Relaxed crystal structures

RbInS2 (C2/c), relaxed in r2SCAN+rVV10:
{"group": "C2/c", "cell": {"a": 11.076, "b": 11.076, "c": 15.603, "beta": 100.24}, "sites": [["Rb", "8f", 0.0347, 0.1874, 0.3874], ["Rb", "8f", 0.2158, 0.4381, 0.1133], ["In", "8f", 0.1017, 0.1882, 0.6594], ["In", "8f", 0.1469, 0.4368, 0.8408], ["S", "4e", 0, 0.428, 0.25], ["S", "4e", 0, 0.9471, 0.25], ["S", "8f", 0.0469, 0.3127, 0.9391], ["S", "8f", 0.2031, 0.0626, 0.5623], ["S", "8f", 0.2404, 0.1877, 0.2497]]}

LiInTe2 (Pmc21), relaxed in r2SCAN+rVV10:
{"group": "Pmc2_1", "cell": {"a": 4.467, "b": 7.882, "c": 7.418}, "sites": [["In", "2a", 0, 0.341, 0], ["Li", "2b", 0.5, 0.8306, 0.0026], ["Te", "2a", 0, 0.3256, 0.3775], ["Te", "2b", 0.5, 0.8394, 0.3726]]}
